Relaxed structures: P63/mmc Pt2B(0001) on R3c LiTaO3(11-20)

11 cells of Pt2B(0001) on 2 of LiTaO3(11-20), with [14-50] along [2-201]; the film is strained by +3.8% and −3.9% in the plane and +0.0% along its normal. The learned potential PET-MAD placed the film on the substrate, for up to three pairs of terminations. DFT then relaxed up to 6 Å on each side of the interface, with the rest of the substrate held and the rest of the film rigid, and the same atoms of each slab alone.

The interface (33 B, 32 Li, 96 O, 66 Pt and 32 Ta atoms), relaxed in r2SCAN+rVV10:
259
Lattice="0.6605 7.4462 0 -10.9072 0 0 0 0 48" pbc="T T F"
O -9.448 1.001 6.672
O -3.995 1.001 6.672
O -7.224 5.318 6.779
O -1.77 5.318 6.779
O -5.331 3.393 6.905
O 0.123 3.393 6.905
Li -8.279 3.689 7.378
Li -2.825 3.689 7.378
Li -7.617 7.171 7.361
Li -2.164 7.171 7.361
Ta -5.411 1.573 7.586
Ta 0.043 1.573 7.586
Ta -5.66 5.171 7.69
Ta -0.206 5.171 7.69
O -5.466 7.133 7.732
O -0.012 7.133 7.732
O -7.405 2.045 8.44
O -1.951 2.045 8.44
O -9.248 4.832 8.615
O -3.794 4.832 8.615
O -10.156 1.888 9.273
O -4.702 1.888 9.273
O -6.435 4.71 9.321
O -0.982 4.71 9.321
O -8.004 7.151 9.483
O -2.55 7.151 9.483
Ta -8.25 1.63 10.064
Ta -2.797 1.63 10.064
Ta -8.141 5.359 10.144
Ta -2.687 5.359 10.144
Li -10.474 3.647 10.229
Li -5.02 3.647 10.229
Li -10.732 0.107 10.297
Li -5.278 0.107 10.297
O -8.405 3.407 10.78
O -2.951 3.407 10.78
O -6.809 1.019 11.122
O -1.355 1.019 11.122
O -9.84 5.752 11.085
O -4.386 5.752 11.085
O -9.584 1.058 11.704
O -4.13 1.058 11.704
O -7.127 5.685 11.8
O -1.674 5.685 11.8
O -5.669 3.431 12.064
O -0.215 3.431 12.064
Li -8.147 0.021 12.717
Li -2.694 0.021 12.717
Ta -5.65 1.629 12.717
Ta -0.197 1.629 12.717
Li -7.817 3.744 12.717
Li -2.363 3.744 12.717
Ta -5.32 5.352 12.717
Ta 0.133 5.352 12.717
O -5.338 7.154 13.37
O 0.115 7.154 13.37
O -7.463 1.983 13.626
O -2.01 1.983 13.626
O -9.247 4.754 13.711
O -3.794 4.754 13.711
O -6.521 4.754 14.279
O -1.067 4.754 14.279
O -10.19 1.983 14.365
O -4.737 1.983 14.365
O -8.065 7.154 14.62
O -2.612 7.154 14.62
Li -10.874 0.021 15.273
Li -5.42 0.021 15.273
Ta -8.377 1.629 15.273
Ta -2.924 1.629 15.273
Li -10.544 3.744 15.273
Li -5.09 3.744 15.273
Ta -8.047 5.352 15.273
Ta -2.593 5.352 15.273
O -8.396 3.431 15.927
O -2.942 3.431 15.927
O -9.86 5.706 16.182
O -4.406 5.706 16.182
O -6.851 1.031 16.268
O -1.397 1.031 16.268
O -9.578 1.031 16.835
O -4.124 1.031 16.835
O -7.133 5.706 16.921
O -1.679 5.706 16.921
O -5.669 3.431 17.177
O -0.215 3.431 17.177
Li -8.147 0.021 17.83
Li -2.694 0.021 17.83
Ta -5.65 1.629 17.83
Ta -0.197 1.629 17.83
Li -7.817 3.744 17.83
Li -2.363 3.744 17.83
Ta -5.32 5.352 17.83
Ta 0.133 5.352 17.83
O -5.338 7.154 18.483
O 0.115 7.154 18.483
O -7.463 1.983 18.738
O -2.01 1.983 18.738
O -9.247 4.754 18.824
O -3.794 4.754 18.824
O -6.521 4.754 19.392
O -1.067 4.754 19.392
O -10.19 1.983 19.477
O -4.737 1.983 19.477
O -8.065 7.154 19.733
O -2.612 7.154 19.733
Li -10.874 0.021 20.386
Li -5.42 0.021 20.386
Ta -8.377 1.629 20.386
Ta -2.924 1.629 20.386
Li -10.544 3.744 20.386
Li -5.09 3.744 20.386
Ta -8.047 5.352 20.386
Ta -2.593 5.352 20.386
O -8.396 3.431 21.04
O -2.942 3.431 21.04
O -9.866 5.71 21.317
O -4.409 5.701 21.309
O -6.837 1.038 21.355
O -1.394 1.057 21.396
O -9.559 1.015 21.966
O -4.109 1.017 21.952
O -7.136 5.701 22.026
O -1.69 5.687 22.034
O -5.655 3.434 22.298
O -0.188 3.431 22.337
Ta -5.633 1.632 22.913
Li -2.358 3.834 22.941
Li -7.487 7.412 22.948
Li -2.012 7.417 22.919
Ta -0.149 1.619 22.956
Li -7.829 3.806 22.98
Ta 0.141 5.35 22.978
Ta -5.338 5.356 22.961
O -5.363 7.169 23.562
O 0.053 7.174 23.599
O -7.495 1.98 23.767
O -2.004 2.063 23.834
O -9.227 4.832 23.928
O -3.799 4.771 23.945
O -6.568 4.81 24.516
O -10.213 1.915 24.642
O -4.742 1.917 24.584
O -1.146 4.807 24.56
O -8.057 7.147 24.946
O -2.582 7.196 24.974
Li -5.448 0.052 25.393
Ta -8.282 1.568 25.421
Ta -2.867 1.658 25.414
Li -10.555 3.787 25.514
Li -5.169 3.832 25.494
Li 0.564 7.389 25.494
Ta -2.713 5.372 25.59
Ta -8.085 5.319 25.671
O -8.418 3.404 25.963
O -3.226 3.428 26.149
O -9.917 5.559 26.244
O -4.518 5.807 26.194
O -6.647 1.244 26.262
O -1.414 1.167 26.47
Pt -1.902 5.556 28.228
Pt -4.739 6.125 28.22
Pt -3.373 0.754 28.325
Pt -6.278 1.466 28.257
Pt -9.086 2.155 28.298
Pt -1.006 2.952 28.314
Pt -4.021 3.439 28.301
Pt -6.978 4.325 28.254
Pt -9.875 5.034 28.25
Pt -7.69 6.905 28.255
Pt -0.32 0.243 28.361
B -4.932 0.37 29.628
B -2.711 2.352 29.634
B -5.674 3.104 29.595
B -8.58 3.815 29.636
B -7.877 1.092 29.728
B -10.698 1.818 29.704
B -0.571 4.461 29.665
B -3.466 5.082 29.678
B -6.427 5.814 29.669
B -9.314 6.604 29.683
B -1.312 7.156 29.661
Pt -4.775 6.218 30.945
Pt -6.169 1.52 30.96
Pt -4.011 3.483 31.044
Pt -6.934 4.211 31.034
Pt -9.862 4.95 30.962
Pt -1.856 5.552 31.001
Pt -0.407 0.218 31.09
Pt -3.268 0.784 31.087
Pt -9.12 2.253 31.082
Pt -1.183 2.853 31.074
Pt -7.703 6.949 31.057
Pt -4.854 0.379 33.412
Pt -7.769 1.055 33.412
Pt -10.683 1.732 33.412
Pt -2.691 2.409 33.412
Pt -5.605 3.086 33.412
Pt -8.52 3.763 33.412
Pt -0.527 4.44 33.412
Pt -3.442 5.117 33.412
Pt -6.357 5.794 33.412
Pt -9.271 6.471 33.412
Pt -1.279 7.148 33.412
B -0.308 0.128 34.798
B -3.223 0.805 34.798
B -6.137 1.482 34.798
B -9.052 2.159 34.798
B -1.059 2.836 34.798
B -3.974 3.513 34.798
B -6.888 4.19 34.798
B -9.803 4.867 34.798
B -1.811 5.544 34.798
B -4.725 6.221 34.798
B -7.64 6.898 34.798
Pt -4.849 0.38 36.184
Pt -7.763 1.057 36.184
Pt -10.678 1.734 36.184
Pt -2.686 2.41 36.184
Pt -5.6 3.087 36.184
Pt -8.515 3.764 36.184
Pt -0.522 4.441 36.184
Pt -3.437 5.118 36.184
Pt -6.352 5.795 36.184
Pt -9.266 6.472 36.184
Pt -1.274 7.149 36.184
Pt -0.361 0.104 38.552
Pt -3.275 0.781 38.552
Pt -6.19 1.457 38.552
Pt -9.104 2.134 38.552
Pt -1.112 2.811 38.552
Pt -4.027 3.488 38.552
Pt -6.941 4.165 38.552
Pt -9.856 4.842 38.552
Pt -1.863 5.519 38.552
Pt -4.778 6.196 38.552
Pt -7.693 6.873 38.552
B -4.913 0.348 40
B -7.828 1.025 40
B -10.742 1.702 40
B -2.75 2.379 40
B -5.664 3.056 40
B -8.579 3.733 40
B -0.586 4.41 40
B -3.501 5.086 40
B -6.416 5.763 40
B -9.33 6.44 40
B -1.338 7.117 40
Pt -0.375 0.09 41.338
Pt -3.29 0.767 41.338
Pt -6.204 1.444 41.338
Pt -9.119 2.121 41.338
Pt -1.126 2.798 41.338
Pt -4.041 3.475 41.338
Pt -6.956 4.152 41.338
Pt -9.87 4.829 41.338
Pt -1.878 5.506 41.338
Pt -4.793 6.183 41.338
Pt -7.707 6.86 41.338

The strained slab of P63/mmc Pt2B(0001) alone (33 B and 66 Pt atoms), relaxed in r2SCAN+rVV10:
99
Lattice="0.6605 7.4462 0 -10.9072 0 0 0 0 26.88" pbc="T T F"
Pt -0.409 0.148 6.885
Pt -3.326 0.823 6.883
Pt -6.24 1.5 6.883
Pt -9.153 2.179 6.884
Pt -1.161 2.856 6.884
Pt -4.079 3.53 6.883
Pt -6.991 4.208 6.884
Pt -9.903 4.887 6.884
Pt -1.914 5.562 6.884
Pt -4.83 6.238 6.883
Pt -7.741 6.917 6.883
B -4.942 0.393 8.235
B -7.857 1.07 8.237
B 0.136 1.748 8.237
B -2.779 2.424 8.234
B -5.694 3.1 8.237
B -8.608 3.778 8.238
B -0.616 4.454 8.236
B -3.531 5.131 8.235
B -6.445 5.808 8.237
B -9.359 6.486 8.238
B -1.367 7.163 8.235
Pt -0.389 0.16 9.687
Pt -3.302 0.839 9.686
Pt -6.216 1.515 9.686
Pt -9.132 2.191 9.686
Pt -1.14 2.868 9.687
Pt -4.052 3.547 9.686
Pt -6.968 4.222 9.686
Pt -9.885 4.898 9.686
Pt -1.89 5.577 9.687
Pt -4.803 6.254 9.686
Pt -7.72 6.929 9.686
Pt -4.884 0.441 12.056
Pt -7.798 1.118 12.056
Pt -10.713 1.795 12.056
Pt -2.72 2.472 12.056
Pt -5.635 3.148 12.056
Pt -8.55 3.825 12.056
Pt -0.557 4.502 12.056
Pt -3.472 5.179 12.056
Pt -6.387 5.856 12.056
Pt -9.301 6.533 12.056
Pt -1.309 7.21 12.056
B -0.338 0.191 13.442
B -3.252 0.868 13.442
B -6.167 1.545 13.442
B -9.082 2.221 13.442
B -1.089 2.898 13.442
B -4.004 3.575 13.442
B -6.918 4.252 13.442
B -9.833 4.929 13.442
B -1.841 5.606 13.442
B -4.755 6.283 13.442
B -7.67 6.96 13.442
Pt -4.879 0.442 14.828
Pt -7.793 1.119 14.828
Pt -10.708 1.796 14.828
Pt -2.715 2.473 14.828
Pt -5.63 3.15 14.828
Pt -8.545 3.827 14.828
Pt -0.552 4.504 14.828
Pt -3.467 5.181 14.828
Pt -6.381 5.857 14.828
Pt -9.296 6.534 14.828
Pt -1.304 7.211 14.828
Pt -0.39 0.166 17.196
Pt -3.305 0.843 17.196
Pt -6.22 1.52 17.196
Pt -9.134 2.197 17.196
Pt -1.142 2.874 17.196
Pt -4.056 3.551 17.196
Pt -6.971 4.228 17.196
Pt -9.886 4.904 17.196
Pt -1.893 5.581 17.196
Pt -4.808 6.258 17.196
Pt -7.723 6.935 17.196
B -4.943 0.41 18.644
B -7.857 1.087 18.644
B 0.135 1.764 18.644
B -2.78 2.441 18.644
B -5.694 3.118 18.644
B -8.609 3.795 18.644
B -0.616 4.472 18.644
B -3.531 5.149 18.644
B -6.446 5.826 18.644
B -9.36 6.503 18.644
B -1.368 7.18 18.644
Pt -0.405 0.153 19.982
Pt -3.32 0.83 19.982
Pt -6.234 1.507 19.982
Pt -9.149 2.184 19.982
Pt -1.156 2.861 19.982
Pt -4.071 3.537 19.982
Pt -6.986 4.214 19.982
Pt -9.9 4.891 19.982
Pt -1.908 5.568 19.982
Pt -4.822 6.245 19.982
Pt -7.737 6.922 19.982

The interface (33 B, 32 Li, 96 O, 66 Pt and 32 Ta atoms), relaxed in r2SCAN+rVV10:
259
Lattice="0.6605 7.4462 0 -10.9072 0 0 0 0 50.4" pbc="T T F"
O -9.179 5.272 7.546
O -3.725 5.272 7.546
O -9.509 1.202 8.038
O -4.055 1.202 8.038
O -5.874 3.453 8.26
O -0.421 3.453 8.26
Ta -5.029 5.208 8.717
Ta 0.425 5.208 8.717
Ta -5.529 1.623 8.924
Ta -0.075 1.623 8.924
O -5.58 7.134 8.853
O -0.127 7.134 8.853
Li -8.206 0.148 8.956
Li -2.752 0.148 8.956
Li -7.785 3.708 8.996
Li -2.331 3.708 8.996
O -7.508 1.908 9.847
O -2.054 1.908 9.847
O -9.341 4.666 10.089
O -3.888 4.666 10.089
O -6.608 4.86 10.403
O -1.155 4.86 10.403
O -10.251 1.926 10.614
O -4.797 1.926 10.614
O -8.163 7.153 10.851
O -2.709 7.153 10.851
Ta -8.343 1.626 11.508
Ta -2.889 1.626 11.508
Li -5.148 3.82 11.471
Li 0.305 3.82 11.471
Ta -8.012 5.355 11.514
Ta -2.559 5.355 11.514
Li -10.757 0.046 11.691
Li -5.304 0.046 11.691
O -8.359 3.41 12.161
O -2.906 3.41 12.161
O -6.853 0.999 12.509
O -1.4 0.999 12.509
O -9.876 5.703 12.452
O -4.422 5.703 12.452
O -9.596 1.03 13.076
O -4.142 1.03 13.076
O -7.136 5.703 13.166
O -1.682 5.703 13.166
O -5.669 3.431 13.432
O -0.215 3.431 13.432
Li -8.147 0.021 14.085
Li -2.694 0.021 14.085
Ta -5.65 1.629 14.085
Ta -0.197 1.629 14.085
Li -7.817 3.744 14.085
Li -2.363 3.744 14.085
Ta -5.32 5.352 14.085
Ta 0.133 5.352 14.085
O -5.338 7.154 14.738
O 0.115 7.154 14.738
O -7.463 1.983 14.994
O -2.01 1.983 14.994
O -9.247 4.754 15.079
O -3.794 4.754 15.079
O -6.521 4.754 15.647
O -1.067 4.754 15.647
O -10.19 1.983 15.733
O -4.737 1.983 15.733
O -8.065 7.154 15.988
O -2.612 7.154 15.988
Li -10.874 0.021 16.641
Li -5.42 0.021 16.641
Ta -8.377 1.629 16.641
Ta -2.924 1.629 16.641
Li -10.544 3.744 16.641
Li -5.09 3.744 16.641
Ta -8.047 5.352 16.641
Ta -2.593 5.352 16.641
O -8.396 3.431 17.295
O -2.942 3.431 17.295
O -9.86 5.706 17.55
O -4.406 5.706 17.55
O -6.851 1.031 17.636
O -1.397 1.031 17.636
O -9.578 1.031 18.203
O -4.124 1.031 18.203
O -7.133 5.706 18.289
O -1.679 5.706 18.289
O -5.669 3.431 18.544
O -0.215 3.431 18.544
Li -8.147 0.021 19.198
Li -2.694 0.021 19.198
Ta -5.65 1.629 19.198
Ta -0.197 1.629 19.198
Li -7.817 3.744 19.198
Li -2.363 3.744 19.198
Ta -5.32 5.352 19.198
Ta 0.133 5.352 19.198
O -5.338 7.154 19.851
O 0.115 7.154 19.851
O -7.463 1.983 20.106
O -2.01 1.983 20.106
O -9.247 4.754 20.192
O -3.794 4.754 20.192
O -10.19 1.983 20.845
O -4.737 1.983 20.845
O -6.521 4.754 20.76
O -1.067 4.754 20.76
O -8.065 7.154 21.101
O -2.612 7.154 21.101
Li -10.874 0.021 21.754
Li -5.42 0.021 21.754
Ta -8.377 1.629 21.754
Ta -2.924 1.629 21.754
Li -10.544 3.744 21.754
Li -5.09 3.744 21.754
Ta -8.047 5.352 21.754
Ta -2.593 5.352 21.754
O -8.396 3.431 22.407
O -2.942 3.431 22.407
O -9.855 5.706 22.641
O -1.409 1.044 22.745
O -4.392 5.685 22.733
O -6.858 1.033 22.761
O -9.587 1.004 23.34
O -4.137 1.003 23.341
O -1.677 5.751 23.348
O -7.126 5.678 23.398
O -0.14 3.41 23.618
O -5.588 3.399 23.701
Li -8.092 0.008 24.193
Ta -5.633 1.609 24.329
Ta -0.203 1.637 24.3
Ta 0.16 5.366 24.3
Li -2.001 7.441 24.274
Li -2.463 3.791 24.37
Li -7.876 3.878 24.385
Ta -5.293 5.34 24.384
O 0.005 7.17 24.95
O -5.451 7.151 24.991
O -2.107 1.933 25.203
O -7.566 1.958 25.167
O -9.278 5.029 25.414
O -3.865 4.861 25.545
O -1.188 4.612 25.607
O -6.597 4.585 25.794
O -4.773 1.906 26.023
O -10.317 2.045 25.978
O -2.736 7.081 26.498
O -8.353 7.229 26.712
Ta -8.454 1.775 26.785
Li -5.046 3.707 26.827
Li -10.495 3.92 26.778
Ta -2.881 1.556 26.866
Li 0.517 7.176 26.89
Li -5.643 0.102 26.997
Ta -2.275 5.295 27.033
Ta -7.717 5.442 27.084
O -8.617 3.6 27.361
O -2.848 3.426 27.492
O -1.355 0.944 27.709
O -0.485 5.488 27.715
O -6.074 6.109 27.72
O -6.911 1.462 27.757
Pt -0.056 5.314 29.748
Pt -1.425 0.599 29.76
Pt -4.245 1.161 29.762
Pt -7.152 1.824 29.772
Pt -10.151 2.566 29.814
Pt -2.204 3.275 29.774
Pt -5.115 3.842 29.846
Pt -7.979 4.731 29.77
Pt -2.92 5.912 29.75
Pt -5.79 6.531 29.764
Pt -8.771 7.354 29.825
B -5.916 0.694 31.142
B -0.869 2.202 31.136
B -9.641 4.168 31.111
B 0.544 6.886 31.148
B -3.048 0.087 31.189
B -8.888 1.461 31.182
B -3.843 2.764 31.18
B -6.733 3.459 31.171
B -1.675 4.845 31.194
B -4.541 5.45 31.18
B -7.524 6.183 31.215
Pt -1.402 0.581 32.461
Pt -7.273 1.833 32.474
Pt -2.218 3.242 32.538
Pt -8.049 4.536 32.525
Pt -0.025 5.271 32.464
Pt -2.951 5.951 32.533
Pt -5.885 6.561 32.483
Pt -4.37 1.181 32.56
Pt -10.179 2.565 32.599
Pt -5.107 3.876 32.619
Pt -8.777 7.293 32.611
Pt -2.959 0.024 34.918
Pt -5.873 0.701 34.918
Pt -8.788 1.377 34.918
Pt -0.796 2.054 34.918
Pt -3.71 2.731 34.918
Pt -6.625 3.408 34.918
Pt -9.539 4.085 34.918
Pt -1.547 4.762 34.918
Pt -4.462 5.439 34.918
Pt -7.376 6.116 34.918
Pt -10.291 6.793 34.918
B -1.327 0.451 36.304
B -4.242 1.127 36.304
B -7.157 1.804 36.304
B -10.071 2.481 36.304
B -2.079 3.158 36.304
B -4.993 3.835 36.304
B -7.908 4.512 36.304
B 0.084 5.189 36.304
B -2.83 5.866 36.304
B -5.745 6.543 36.304
B -8.659 7.22 36.304
Pt -2.954 0.025 37.691
Pt -5.868 0.702 37.691
Pt -8.783 1.379 37.691
Pt -0.79 2.056 37.691
Pt -3.705 2.733 37.691
Pt -6.62 3.409 37.691
Pt -9.534 4.086 37.691
Pt -1.542 4.763 37.691
Pt -4.457 5.44 37.691
Pt -7.371 6.117 37.691
Pt -10.286 6.794 37.691
Pt -1.38 0.426 40.059
Pt -4.295 1.103 40.059
Pt -7.209 1.78 40.059
Pt -10.124 2.457 40.059
Pt -2.132 3.133 40.059
Pt -5.046 3.81 40.059
Pt -7.961 4.487 40.059
Pt 0.032 5.164 40.059
Pt -2.883 5.841 40.059
Pt -5.798 6.518 40.059
Pt -8.712 7.195 40.059
B -5.933 0.67 41.506
B -8.847 1.347 41.506
B -0.855 2.024 41.506
B -3.769 2.701 41.506
B -6.684 3.378 41.506
B -9.599 4.055 41.506
B -1.606 4.732 41.506
B -4.521 5.409 41.506
B -7.435 6.085 41.506
B 0.557 6.762 41.506
B -2.357 7.439 41.506
Pt -1.395 0.413 42.844
Pt -4.309 1.09 42.844
Pt -7.224 1.766 42.844
Pt -10.139 2.443 42.844
Pt -2.146 3.12 42.844
Pt -5.061 3.797 42.844
Pt -7.975 4.474 42.844
Pt 0.017 5.151 42.844
Pt -2.897 5.828 42.844
Pt -5.812 6.505 42.844
Pt -8.727 7.182 42.844
